Relaxed structures: SiTe2

In SiTe2, every Si atom was replaced by Ge or Sn. Each began in the structure of SiTe2, and the atoms and the lattice relaxed within its symmetry.

SiTe2 (P21/c), relaxed in LDA (CP2K):
{"group": "P2_1/c", "cell": {"a": 6.475, "b": 9.065, "c": 6.505, "beta": 98.29}, "sites": [["Si", "4e", 0.1238, 0.1346, 0.1262], ["Te", "4e", 0.256, 0.1253, 0.5081], ["Te", "4e", 0.262, 0.6077, 0.5057]]}

GeTe2 (P21/c), relaxed in r2SCAN+D3(BJ) (our DFT code):
{"group": "P2_1/c", "cell": {"a": 7.251, "b": 8.382, "c": 6.964, "beta": 108.47}, "sites": [["Ge", "4e", 0.1381, 0.139, 0.1571], ["Te", "4e", 0.2387, 0.6235, 0.5163], ["Te", "4e", 0.2749, 0.1025, 0.5467]]}

GeTe2 (P21/c), relaxed in rVV10 (our DFT code):
{"group": "P2_1/c", "cell": {"a": 7.371, "b": 8.202, "c": 7.104, "beta": 112.17}, "sites": [["Ge", "4e", 0.1469, 0.1386, 0.1838], ["Te", "4e", 0.247, 0.6295, 0.5274], ["Te", "4e", 0.2807, 0.0796, 0.586]]}

SnTe2 (P21/c), relaxed in rVV10 (our DFT code):
{"group": "P2_1/c", "cell": {"a": 7.492, "b": 8.5, "c": 7.446, "beta": 110.96}, "sites": [["Sn", "4e", 0.1513, 0.1389, 0.1932], ["Te", "4e", 0.2559, 0.63, 0.5206], ["Te", "4e", 0.2858, 0.0681, 0.5959]]}

SnTe2 (P21/c), relaxed in LDA (CP2K):
{"group": "P2_1/c", "cell": {"a": 7.335, "b": 8.29, "c": 7.188, "beta": 111.4}, "sites": [["Sn", "4e", 0.15, 0.1397, 0.1955], ["Te", "4e", 0.2542, 0.6313, 0.5283], ["Te", "4e", 0.283, 0.0669, 0.6012]]}

GeTe2 (P21/c), held on the lattice of SiTe2, relaxed in rVV10 (our DFT code):
{"group": "P2_1/c", "cell": {"a": 6.719, "b": 9.118, "c": 6.725, "beta": 99.95}, "sites": [["Ge", "4e", 0.1298, 0.1355, 0.1439], ["Te", "4e", 0.269, 0.1096, 0.5346], ["Te", "4e", 0.2708, 0.6141, 0.5033]]}
